Relaxed structures from a DFT study of an adlayer of CH3 on Al-terminated θ-CuAl2(001)

They can include metastable forms and reference structures, such as a clean host or a free molecule. Learned potentials proposed many of the starting structures, and made any amorphous part.

A slab (Al64C13Cu24H39), relaxed in rev-vdW-DF2 with the first 48 atoms held:
140
Lattice="12.0884 0 0 0 12.0884 0 0 0 22.5" pbc="T T F"
Al 3.979 0.957 6
Al 10.023 0.957 6
Al 0.957 2.065 6
Al 7.001 2.065 6
Al 5.088 3.979 6
Al 11.132 3.979 6
Al 2.065 5.088 6
Al 8.11 5.088 6
Al 3.979 7.001 6
Al 10.023 7.001 6
Al 0.957 8.11 6
Al 7.001 8.11 6
Al 5.088 10.023 6
Al 11.132 10.023 6
Al 2.065 11.132 6
Al 8.11 11.132 6
Cu 0 0 7.218
Cu 6.044 0 7.218
Cu 3.022 3.022 7.218
Cu 9.066 3.022 7.218
Cu 0 6.044 7.218
Cu 6.044 6.044 7.218
Cu 3.022 9.066 7.218
Cu 9.066 9.066 7.218
Al 2.065 0.957 8.435
Al 8.11 0.957 8.435
Al 5.088 2.065 8.435
Al 11.132 2.065 8.435
Al 0.957 3.979 8.435
Al 7.001 3.979 8.435
Al 3.979 5.088 8.435
Al 10.023 5.088 8.435
Al 2.065 7.001 8.435
Al 8.11 7.001 8.435
Al 5.088 8.11 8.435
Al 11.132 8.11 8.435
Al 0.957 10.023 8.435
Al 7.001 10.023 8.435
Al 3.979 11.132 8.435
Al 10.023 11.132 8.435
Cu 0 0 9.653
Cu 6.044 0 9.653
Cu 3.022 3.022 9.653
Cu 9.066 3.022 9.653
Cu 0 6.044 9.653
Cu 6.044 6.044 9.653
Cu 3.022 9.066 9.653
Cu 9.066 9.066 9.653
Al 9.96 0.895 10.735
Al 0.911 2.131 10.831
Al 5.116 3.922 10.783
Al 8.162 5.096 10.835
Al 3.924 6.95 10.833
Al 10.034 6.995 10.838
Al 0.957 8.104 10.848
Al 7.049 8.075 10.794
Al 5.107 10.022 10.794
Al 11.156 9.982 10.808
Al 2.114 11.2 10.813
Al 7.015 1.973 10.876
Al 11.083 3.992 10.944
Al 2.029 5.083 10.891
Al 8.021 11.06 10.87
Al 4.022 0.989 10.973
Cu 12.027 0.024 12.033
Cu 9.088 2.88 12.119
Cu 3.059 3.037 12.142
Cu 6.036 5.986 12.055
Cu 3.072 9.1 12.092
Cu 11.996 6.027 12.168
Cu 9.065 8.964 12.163
Cu 6.015 12.031 12.258
Al 6.914 3.784 12.928
Al 5.347 8.194 12.87
Al 9.804 11.22 12.881
Al 0.931 10.009 13.004
Al 1.982 0.958 13.077
Al 2 7.041 13.138
Al 1.037 4.038 13.231
Al 9.858 4.846 13.42
Al 10.741 1.561 13.541
Al 4.403 4.717 13.472
Al 7.828 7.001 13.495
Al 7.899 1.085 13.578
Al 4.981 1.905 13.567
Al 10.552 7.512 13.582
Al 7.277 10.111 13.601
Al 4.459 10.573 13.628
C 0.456 9.961 14.921
C 2.063 0.643 15.023
C 2.334 7.19 15.087
H 11.798 10.736 15.148
C 0.921 4.047 15.215
H 1.192 0.06 15.319
H 3.291 7.698 15.27
H 0.065 9.015 15.277
H 2.954 0.149 15.409
C 9.604 4.431 15.366
C 4.54 5.074 15.428
C 7.256 6.984 15.428
C 10.962 1.335 15.524
H 1.998 1.629 15.499
C 4.694 1.963 15.546
H 9.209 3.416 15.464
H 0.575 5.039 15.536
H 1.545 7.842 15.481
H 1.368 10.172 15.497
C 7.857 10.235 15.518
C 7.695 1.309 15.559
H 0.243 3.301 15.636
H 1.923 3.871 15.631
H 4.65 6.143 15.63
H 2.314 6.255 15.65
C 10.655 7.516 15.585
H 6.385 7.625 15.631
C 4.343 10.299 15.613
H 6.966 5.955 15.674
H 8.702 10.92 15.665
H 10.608 0.323 15.78
H 12.004 1.4 15.844
H 3.753 2.464 15.793
H 5.448 4.569 15.784
H 8.858 5.111 15.794
H 8.187 9.237 15.829
H 6.848 0.715 15.918
H 7.532 2.352 15.862
H 11.661 7.252 15.945
H 4.913 9.391 15.866
H 3.309 10.141 15.949
H 4.694 0.982 16.035
H 5.505 2.549 15.989
H 10.52 4.514 15.964
H 3.7 4.691 16.019
H 9.975 6.757 15.979
H 10.367 8.485 16.017
H 8.591 0.944 16.069
H 10.383 2.05 16.117
H 8.054 7.283 16.119
H 7.048 10.551 16.192
H 4.774 11.123 16.199

A slab (Al64C13Cu24H39), relaxed in rev-vdW-DF2 with the first 48 atoms held:
140
Lattice="12.0884 0 0 0 12.0884 0 0 0 22.5" pbc="T T F"
Al 3.979 0.957 6
Al 10.023 0.957 6
Al 0.957 2.065 6
Al 7.001 2.065 6
Al 5.088 3.979 6
Al 11.132 3.979 6
Al 2.065 5.088 6
Al 8.11 5.088 6
Al 3.979 7.001 6
Al 10.023 7.001 6
Al 0.957 8.11 6
Al 7.001 8.11 6
Al 5.088 10.023 6
Al 11.132 10.023 6
Al 2.065 11.132 6
Al 8.11 11.132 6
Cu 0 0 7.218
Cu 6.044 0 7.218
Cu 3.022 3.022 7.218
Cu 9.066 3.022 7.218
Cu 0 6.044 7.218
Cu 6.044 6.044 7.218
Cu 3.022 9.066 7.218
Cu 9.066 9.066 7.218
Al 2.065 0.957 8.435
Al 8.11 0.957 8.435
Al 5.088 2.065 8.435
Al 11.132 2.065 8.435
Al 0.957 3.979 8.435
Al 7.001 3.979 8.435
Al 3.979 5.088 8.435
Al 10.023 5.088 8.435
Al 2.065 7.001 8.435
Al 8.11 7.001 8.435
Al 5.088 8.11 8.435
Al 11.132 8.11 8.435
Al 0.957 10.023 8.435
Al 7.001 10.023 8.435
Al 3.979 11.132 8.435
Al 10.023 11.132 8.435
Cu 0 0 9.653
Cu 6.044 0 9.653
Cu 3.022 3.022 9.653
Cu 9.066 3.022 9.653
Cu 0 6.044 9.653
Cu 6.044 6.044 9.653
Cu 3.022 9.066 9.653
Cu 9.066 9.066 9.653
Al 6.939 8.181 10.722
Al 3.985 0.948 10.811
Al 9.966 0.923 10.781
Al 0.909 2.12 10.849
Al 5.15 3.94 10.817
Al 8.176 5.13 10.826
Al 3.936 6.981 10.808
Al 0.952 8.09 10.84
Al 11.144 9.965 10.827
Al 2.039 11.086 10.79
Al 11.122 4.007 10.895
Al 2.054 5.089 10.851
Al 10.028 7.049 10.94
Al 5.011 10.122 10.861
Al 8.018 11.118 10.886
Al 7.027 2.021 10.976
Cu 6.079 6.115 12.023
Cu 12.043 12.079 12.045
Cu 3.059 2.987 12.11
Cu 9.068 2.979 12.139
Cu 8.925 9.045 12.117
Cu 12.042 6.123 12.165
Cu 2.908 9.062 12.17
Cu 5.993 0.036 12.276
Al 2.149 0.681 12.881
Al 5.199 8.356 12.857
Al 9.858 11.21 12.932
Al 3.945 5.142 13.009
Al 6.986 4.065 13.065
Al 1.004 4.072 13.164
Al 10.077 4.98 13.248
Al 10.807 1.674 13.422
Al 7.621 7.384 13.53
Al 10.849 8.251 13.452
Al 0.921 10.275 13.497
Al 7.99 1.046 13.58
Al 4.514 1.578 13.646
Al 1.42 7.559 13.581
Al 7.146 10.238 13.589
Al 4.065 10.843 13.614
C 4.097 5.969 14.813
H 3.666 6.975 14.853
C 6.614 3.821 14.99
H 5.173 6.097 14.953
C 1.264 3.768 15.107
C 10.042 5.051 15.234
H 1.647 2.758 15.29
H 6.365 2.803 15.278
C 11.236 1.547 15.363
H 2.058 4.466 15.4
H 5.825 4.47 15.372
C 10.43 8.465 15.401
C 0.886 10.78 15.446
H 0.218 1.377 15.511
H 7.554 4.069 15.503
C 7.358 7.113 15.502
H 9.449 8.938 15.508
C 4.189 10.302 15.542
C 8.102 1.292 15.568
C 4.251 1.748 15.626
H 9.881 4.034 15.616
H 11.014 5.415 15.594
C 1.472 7.354 15.571
C 7.376 10.41 15.571
H 0.394 3.945 15.746
H 3.703 5.399 15.667
H 9.264 5.695 15.651
H 4.848 9.438 15.701
H 11.947 11.084 15.687
H 1.546 11.622 15.699
H 10.707 0.668 15.753
H 8.565 2.253 15.821
H 7.265 6.053 15.756
H 6.408 7.594 15.78
H 3.336 1.201 15.903
H 4.118 2.8 15.916
H 1.588 6.307 15.872
H 11.168 9.131 15.864
H 3.184 10.019 15.876
H 8.414 10.594 15.873
H 6.763 11.236 15.948
H 8.74 0.499 15.972
H 10.935 2.412 15.964
H 10.427 7.522 15.961
H 0.529 7.716 15.994
H 2.29 7.93 16.026
H 7.141 1.23 16.094
H 8.148 7.548 16.123
H 7.036 9.496 16.07
H 1.149 9.935 16.096
H 5.075 1.329 16.221
H 4.543 11.117 16.189

A slab (Al64C13Cu24H39), relaxed in rev-vdW-DF2 with the first 48 atoms held:
140
Lattice="12.0884 0 0 0 12.0884 0 0 0 22.5" pbc="T T F"
Al 3.979 0.957 6
Al 10.023 0.957 6
Al 0.957 2.065 6
Al 7.001 2.065 6
Al 5.088 3.979 6
Al 11.132 3.979 6
Al 2.065 5.088 6
Al 8.11 5.088 6
Al 3.979 7.001 6
Al 10.023 7.001 6
Al 0.957 8.11 6
Al 7.001 8.11 6
Al 5.088 10.023 6
Al 11.132 10.023 6
Al 2.065 11.132 6
Al 8.11 11.132 6
Cu 0 0 7.218
Cu 6.044 0 7.218
Cu 3.022 3.022 7.218
Cu 9.066 3.022 7.218
Cu 0 6.044 7.218
Cu 6.044 6.044 7.218
Cu 3.022 9.066 7.218
Cu 9.066 9.066 7.218
Al 2.065 0.957 8.435
Al 8.11 0.957 8.435
Al 5.088 2.065 8.435
Al 11.132 2.065 8.435
Al 0.957 3.979 8.435
Al 7.001 3.979 8.435
Al 3.979 5.088 8.435
Al 10.023 5.088 8.435
Al 2.065 7.001 8.435
Al 8.11 7.001 8.435
Al 5.088 8.11 8.435
Al 11.132 8.11 8.435
Al 0.957 10.023 8.435
Al 7.001 10.023 8.435
Al 3.979 11.132 8.435
Al 10.023 11.132 8.435
Cu 0 0 9.653
Cu 6.044 0 9.653
Cu 3.022 3.022 9.653
Cu 9.066 3.022 9.653
Cu 0 6.044 9.653
Cu 6.044 6.044 9.653
Cu 3.022 9.066 9.653
Cu 9.066 9.066 9.653
Al 8.172 5.15 10.735
Al 9.956 0.909 10.813
Al 0.963 2.066 10.847
Al 6.937 2.111 10.832
Al 11.173 3.955 10.807
Al 2.072 5.078 10.838
Al 3.972 6.951 10.838
Al 0.993 8.062 10.795
Al 5.146 9.995 10.783
Al 11.134 10.003 10.794
Al 2.117 11.188 10.83
Al 3.985 0.993 10.89
Al 5.075 4.028 10.944
Al 10.095 7.09 10.87
Al 7.095 8.095 10.875
Al 8.079 11.089 10.972
Cu 9.044 3.084 12.034
Cu 6.189 6.023 12.12
Cu 3.085 9.078 12.056
Cu 12.056 12.039 12.091
Cu 6.032 12.052 12.143
Cu 3.04 3.116 12.167
Cu 0.103 6.046 12.162
Cu 9.127 9.096 12.257
Al 9.937 5.307 12.881
Al 5.289 8.199 12.928
Al 0.876 9.766 12.869
Al 11.15 2.094 13.002
Al 2.03 1.02 13.133
Al 8.113 1.038 13.075
Al 5.033 1.989 13.226
Al 4.219 5.255 13.418
Al 7.509 4.372 13.544
Al 2.067 7.282 13.492
Al 4.359 10.706 13.478
Al 1.553 4.559 13.582
Al 7.986 7.212 13.578
Al 11.047 7.836 13.598
Al 7.17 10.132 13.569
Al 10.584 10.654 13.627
C 11.204 2.564 14.92
C 8.43 0.973 15.022
C 1.89 0.675 15.081
H 10.444 3.326 15.149
C 5.021 2.109 15.21
H 9.001 1.854 15.308
H 0.07 2.934 15.279
H 1.39 11.802 15.262
H 8.935 0.091 15.415
C 4.634 5.511 15.363
C 2.088 7.862 15.423
C 4.016 10.569 15.438
H 7.443 1.03 15.498
H 1.233 1.457 15.48
H 10.974 1.655 15.492
H 4.026 2.449 15.529
C 7.732 4.154 15.528
H 5.649 5.903 15.461
C 10.928 7.257 15.516
C 7.125 10.421 15.548
H 2.826 0.701 15.642
H 5.203 1.108 15.628
H 5.761 2.792 15.631
C 1.549 4.457 15.584
C 7.766 7.417 15.559
H 1.446 8.732 15.623
H 2.949 10.458 15.649
C 10.866 10.773 15.61
H 10.244 6.411 15.663
H 3.118 8.156 15.662
H 8.748 4.496 15.783
H 3.954 6.258 15.79
H 11.926 6.928 15.825
H 4.525 9.662 15.791
H 6.623 11.361 15.797
H 7.654 3.115 15.854
H 1.822 3.454 15.945
H 6.723 7.576 15.865
H 8.359 8.265 15.916
H 11.774 10.201 15.86
H 11.03 11.807 15.943
H 4.548 4.596 15.963
H 0.578 4.737 16.015
H 2.302 5.145 15.978
H 6.545 9.61 15.997
H 8.11 10.425 16.028
H 4.403 11.411 16.024
H 7.024 4.745 16.118
H 8.136 6.522 16.069
H 1.793 7.067 16.119
H 10.612 8.065 16.19
H 10.045 10.346 16.203

A slab (Al64C14Cu24H42), relaxed in rev-vdW-DF2 with the first 48 atoms held:
144
Lattice="12.0884 0 0 0 12.0884 0 0 0 22.5" pbc="T T F"
Al 3.979 0.957 6
Al 10.023 0.957 6
Al 0.957 2.065 6
Al 7.001 2.065 6
Al 5.088 3.979 6
Al 11.132 3.979 6
Al 2.065 5.088 6
Al 8.11 5.088 6
Al 3.979 7.001 6
Al 10.023 7.001 6
Al 0.957 8.11 6
Al 7.001 8.11 6
Al 5.088 10.023 6
Al 11.132 10.023 6
Al 2.065 11.132 6
Al 8.11 11.132 6
Cu 0 0 7.218
Cu 6.044 0 7.218
Cu 3.022 3.022 7.218
Cu 9.066 3.022 7.218
Cu 0 6.044 7.218
Cu 6.044 6.044 7.218
Cu 3.022 9.066 7.218
Cu 9.066 9.066 7.218
Al 2.065 0.957 8.435
Al 8.11 0.957 8.435
Al 5.088 2.065 8.435
Al 11.132 2.065 8.435
Al 0.957 3.979 8.435
Al 7.001 3.979 8.435
Al 3.979 5.088 8.435
Al 10.023 5.088 8.435
Al 2.065 7.001 8.435
Al 8.11 7.001 8.435
Al 5.088 8.11 8.435
Al 11.132 8.11 8.435
Al 0.957 10.023 8.435
Al 7.001 10.023 8.435
Al 3.979 11.132 8.435
Al 10.023 11.132 8.435
Cu 0 0 9.653
Cu 6.044 0 9.653
Cu 3.022 3.022 9.653
Cu 9.066 3.022 9.653
Cu 0 6.044 9.653
Cu 6.044 6.044 9.653
Cu 3.022 9.066 9.653
Cu 9.066 9.066 9.653
Al 6.983 2.022 10.784
Al 0.978 2.06 10.839
Al 11.168 3.92 10.813
Al 5.06 3.959 10.801
Al 8.159 5.114 10.828
Al 3.914 6.95 10.796
Al 7.019 8.116 10.781
Al 5.108 10.052 10.76
Al 2.097 11.203 10.836
Al 10.007 0.91 10.884
Al 2.021 5.04 10.924
Al 10.032 7 10.893
Al 0.919 8.162 10.868
Al 11.119 10.038 10.915
Al 3.982 0.986 10.983
Al 8.1 11.117 10.993
Cu 9.05 2.949 12.048
Cu 3.048 9.143 12.035
Cu 12.084 0.049 12.109
Cu 6.041 6.031 12.075
Cu 12.081 6.035 12.092
Cu 3.012 3.054 12.201
Cu 9.037 9.025 12.172
Cu 6.022 12.078 12.189
Al 5.229 8.264 12.841
Al 6.863 3.784 12.865
Al 2.128 7.004 13.032
Al 10.052 4.966 13.098
Al 1.087 10.145 13.193
Al 10.984 7.918 13.345
Al 10.163 11.008 13.295
Al 7.83 1.228 13.441
Al 1.642 1.358 13.445
Al 10.953 2.018 13.395
Al 0.96 4.128 13.439
Al 4.913 1.898 13.538
Al 4.418 4.732 13.515
Al 7.698 7.318 13.476
Al 4.328 10.758 13.472
Al 7.162 10.168 13.554
C 9.541 4.94 15.017
C 2.599 7.129 14.955
H 3.429 7.84 15.085
H 8.691 4.256 15.156
C 1.28 10.066 15.163
C 11.053 7.608 15.317
C 10.352 10.918 15.271
C 1.623 1.204 15.43
C 7.667 1.334 15.432
C 10.675 2.025 15.377
C 1.068 4.52 15.403
C 7.34 7.05 15.424
H 1.708 7.544 15.445
H 2.139 9.456 15.435
C 4.601 1.948 15.51
C 4.78 5.002 15.465
H 9.299 5.894 15.473
H 2.847 6.206 15.468
H 11.29 6.556 15.494
C 7.416 10.106 15.538
C 4.322 10.703 15.468
H 1.466 11.084 15.502
H 9.761 2.558 15.633
H 10.405 4.53 15.556
H 0.835 5.565 15.622
H 7.211 5.987 15.641
H 10.345 9.873 15.594
H 11.305 11.365 15.56
H 0.688 0.734 15.749
H 6.741 0.844 15.746
H 7.613 2.388 15.748
H 3.693 2.515 15.728
H 5.723 4.49 15.704
H 4.914 6.065 15.681
H 6.395 7.557 15.661
H 0.405 9.713 15.701
H 2.465 0.638 15.834
H 10.615 1.025 15.802
H 2.069 4.305 15.801
H 10.084 7.821 15.79
H 11.811 8.198 15.837
H 8.324 9.55 15.787
H 4.343 9.65 15.792
H 5.226 11.187 15.849
H 9.543 11.429 15.797
H 1.663 2.204 15.874
H 11.509 2.528 15.868
H 3.453 11.17 15.936
H 8.501 0.873 15.966
H 4.519 0.972 15.995
H 5.439 2.479 15.972
H 0.36 3.909 15.972
H 6.569 9.561 15.968
H 7.468 11.081 16.029
H 4.013 4.601 16.139
H 8.105 7.457 16.098

A slab (Al64C14Cu24H42), relaxed in rev-vdW-DF2 with the first 48 atoms held:
144
Lattice="12.0884 0 0 0 12.0884 0 0 0 22.5" pbc="T T F"
Al 3.979 0.957 6
Al 10.023 0.957 6
Al 0.957 2.065 6
Al 7.001 2.065 6
Al 5.088 3.979 6
Al 11.132 3.979 6
Al 2.065 5.088 6
Al 8.11 5.088 6
Al 3.979 7.001 6
Al 10.023 7.001 6
Al 0.957 8.11 6
Al 7.001 8.11 6
Al 5.088 10.023 6
Al 11.132 10.023 6
Al 2.065 11.132 6
Al 8.11 11.132 6
Cu 0 0 7.218
Cu 6.044 0 7.218
Cu 3.022 3.022 7.218
Cu 9.066 3.022 7.218
Cu 0 6.044 7.218
Cu 6.044 6.044 7.218
Cu 3.022 9.066 7.218
Cu 9.066 9.066 7.218
Al 2.065 0.957 8.435
Al 8.11 0.957 8.435
Al 5.088 2.065 8.435
Al 11.132 2.065 8.435
Al 0.957 3.979 8.435
Al 7.001 3.979 8.435
Al 3.979 5.088 8.435
Al 10.023 5.088 8.435
Al 2.065 7.001 8.435
Al 8.11 7.001 8.435
Al 5.088 8.11 8.435
Al 11.132 8.11 8.435
Al 0.957 10.023 8.435
Al 7.001 10.023 8.435
Al 3.979 11.132 8.435
Al 10.023 11.132 8.435
Cu 0 0 9.653
Cu 6.044 0 9.653
Cu 3.022 3.022 9.653
Cu 9.066 3.022 9.653
Cu 0 6.044 9.653
Cu 6.044 6.044 9.653
Cu 3.022 9.066 9.653
Cu 9.066 9.066 9.653
Al 3.922 0.909 10.791
Al 7.009 2.081 10.778
Al 11.132 3.944 10.845
Al 5.108 4.021 10.79
Al 2.133 5.17 10.797
Al 9.956 6.918 10.798
Al 0.956 8.144 10.846
Al 6.982 8.065 10.791
Al 5.081 10.005 10.778
Al 8.166 11.178 10.793
Al 10.045 0.962 10.902
Al 0.947 2.076 10.858
Al 11.141 10.012 10.861
Al 2.043 11.124 10.902
Al 8.06 5.045 10.989
Al 4.029 7.042 10.988
Cu 3.061 3.097 12.04
Cu 0 6.043 12.004
Cu 9.03 8.99 12.04
Cu 6.043 12.085 12.077
Cu -0.001 -0.001 12.186
Cu 9.029 2.992 12.181
Cu 3.062 9.095 12.182
Cu 6.044 6.042 12.26
Al 5.234 2.211 12.836
Al 6.857 9.873 12.837
Al 0.928 3.965 12.995
Al 11.16 8.12 12.998
Al 2.154 1.018 13.095
Al 10.065 5.104 13.103
Al 2.026 6.98 13.099
Al 9.934 11.066 13.103
Al 7.678 1.281 13.509
Al 10.77 1.764 13.481
Al 1.316 10.318 13.477
Al 4.419 10.797 13.517
Al 7.159 4.127 13.574
Al 4.355 4.649 13.563
Al 7.739 7.431 13.559
Al 4.933 7.954 13.574
C 2.604 1.161 15.033
C 0.87 3.691 14.954
C 11.222 8.384 14.958
C 9.492 10.915 15.041
C 10.187 5.396 15.062
C 1.907 6.68 15.056
H 2.955 2.183 15.202
H 9.142 9.893 15.21
H 0.772 2.665 15.29
H 1.864 4.035 15.257
H 11.113 5.932 15.28
H 0.98 6.143 15.272
H 10.23 8.037 15.262
H 11.32 9.409 15.299
H 3.377 0.479 15.38
H 8.721 11.597 15.393
C 7.212 1.151 15.461
C 10.73 1.663 15.473
C 7.478 4.197 15.547
H 0.126 4.299 15.467
H 10.229 4.403 15.521
H 9.36 5.927 15.527
H 2.734 6.146 15.519
H 1.864 7.671 15.52
H 11.968 7.774 15.465
C 4.614 7.878 15.547
C 1.36 10.417 15.47
C 4.878 10.923 15.471
H 1.712 0.984 15.649
H 6.251 1.663 15.619
C 4.339 4.346 15.557
C 7.752 7.73 15.553
H 5.838 10.411 15.631
H 4.649 3.307 15.744
H 7.442 8.769 15.742
H 10.386 11.092 15.654
H 7.067 0.11 15.764
H 11.578 1.064 15.84
H 9.816 1.176 15.82
H 8.427 3.718 15.808
H 3.665 8.356 15.81
H 2.275 10.903 15.814
H 0.512 11.014 15.84
H 5.021 11.963 15.781
H 1.308 9.432 15.947
H 10.785 2.647 15.952
H 7.481 5.211 15.96
H 4.61 6.862 15.955
H 7.019 7.081 16.045
H 7.943 1.616 16.132
H 6.686 3.639 16.052
H 3.38 4.487 16.068
H 5.073 4.993 16.051
H 8.711 7.589 16.065
H 5.406 8.434 16.054
H 4.144 10.455 16.137

A slab (Al64C14Cu24H42), relaxed in rev-vdW-DF2 with the first 48 atoms held:
144
Lattice="12.0884 0 0 0 12.0884 0 0 0 22.5" pbc="T T F"
Al 3.979 0.957 6
Al 10.023 0.957 6
Al 0.957 2.065 6
Al 7.001 2.065 6
Al 5.088 3.979 6
Al 11.132 3.979 6
Al 2.065 5.088 6
Al 8.11 5.088 6
Al 3.979 7.001 6
Al 10.023 7.001 6
Al 0.957 8.11 6
Al 7.001 8.11 6
Al 5.088 10.023 6
Al 11.132 10.023 6
Al 2.065 11.132 6
Al 8.11 11.132 6
Cu 0 0 7.218
Cu 6.044 0 7.218
Cu 3.022 3.022 7.218
Cu 9.066 3.022 7.218
Cu 0 6.044 7.218
Cu 6.044 6.044 7.218
Cu 3.022 9.066 7.218
Cu 9.066 9.066 7.218
Al 2.065 0.957 8.435
Al 8.11 0.957 8.435
Al 5.088 2.065 8.435
Al 11.132 2.065 8.435
Al 0.957 3.979 8.435
Al 7.001 3.979 8.435
Al 3.979 5.088 8.435
Al 10.023 5.088 8.435
Al 2.065 7.001 8.435
Al 8.11 7.001 8.435
Al 5.088 8.11 8.435
Al 11.132 8.11 8.435
Al 0.957 10.023 8.435
Al 7.001 10.023 8.435
Al 3.979 11.132 8.435
Al 10.023 11.132 8.435
Cu 0 0 9.653
Cu 6.044 0 9.653
Cu 3.022 3.022 9.653
Cu 9.066 3.022 9.653
Cu 0 6.044 9.653
Cu 6.044 6.044 9.653
Cu 3.022 9.066 9.653
Cu 9.066 9.066 9.653
Al 3.926 0.942 10.763
Al 6.939 2.138 10.801
Al 11.187 3.901 10.848
Al 3.961 6.98 10.824
Al 9.993 6.952 10.847
Al 0.987 8.084 10.784
Al 5.116 9.977 10.816
Al 11.14 10.019 10.786
Al 1.997 11.096 10.841
Al 8.134 11.181 10.83
Al 10.027 0.955 10.875
Al 2.098 5.06 10.857
Al 8.088 5.101 10.87
Al 7.017 8.103 10.885
Al 0.984 2.011 11.038
Al 5.042 4.03 10.952
Cu 5.978 0.048 12.043
Cu 9.048 3.006 12.053
Cu 0.048 5.986 12.052
Cu 2.982 8.983 12.112
Cu 9.105 9.078 12.121
Cu 3.068 2.961 12.188
Cu 5.957 6.087 12.168
Cu 12.058 12.018 12.2
Al 11.38 8.195 12.874
Al 3.765 11.215 12.871
Al 6.98 10.05 13.031
Al 7.966 1.031 13.13
Al 10.098 5.014 13.122
Al 7.098 4.091 13.196
Al 11.014 1.979 13.255
Al 7.914 7.161 13.33
Al 1.197 4.158 13.356
Al 4.015 4.936 13.51
Al 1.797 7.037 13.541
Al 4.513 7.67 13.542
Al 1.857 1.023 13.586
Al 4.659 1.566 13.565
Al 1.228 10.109 13.555
Al 10.528 10.577 13.615
C 6.589 10.065 14.965
C 8.035 0.711 15.081
C 10.325 5.282 15.075
C 10.754 2.1 15.222
C 7.269 3.908 15.161
H 5.784 10.78 15.185
C 1.495 4.166 15.342
H 11.259 4.778 15.338
H 10.436 6.348 15.303
C 8.031 7.317 15.312
H 7.054 0.341 15.382
H 9.875 2.712 15.434
H 8.25 3.475 15.361
C 0.954 7.263 15.383
H 6.33 9.11 15.401
C 1.909 10.157 15.443
H 8.787 12.074 15.399
C 4.442 4.886 15.47
H 0.27 6.427 15.525
C 4.419 7.962 15.52
H 0.372 8.183 15.511
H 7.504 10.407 15.46
C 1.495 0.992 15.554
H 10.585 1.096 15.625
C 4.74 1.406 15.563
H 8.228 1.64 15.618
H 6.51 3.288 15.638
H 2.338 3.501 15.551
H 7.229 4.902 15.618
H 8.629 8.201 15.576
C 10.43 10.405 15.613
H 2.768 10.829 15.561
H 0.615 0.365 15.737
H 9.534 4.867 15.703
H 1.765 5.156 15.705
H 5.37 5.428 15.668
H 7.029 7.441 15.731
H 2.256 9.155 15.684
H 4.596 0.344 15.82
H 11.598 2.529 15.757
H 8.473 6.453 15.806
H 4.33 9.024 15.768
H 0.64 3.836 15.941
H 4.535 3.878 15.885
H 3.525 7.453 15.894
H 11.009 9.513 15.9
H 5.683 1.723 16.021
H 1.324 1.957 16.023
H 3.924 1.965 16.036
H 3.645 5.395 16.021
H 9.407 10.248 15.981
H 2.343 0.529 16.066
H 5.263 7.537 16.076
H 1.68 7.233 16.211
H 1.148 10.445 16.18
H 10.858 11.259 16.157
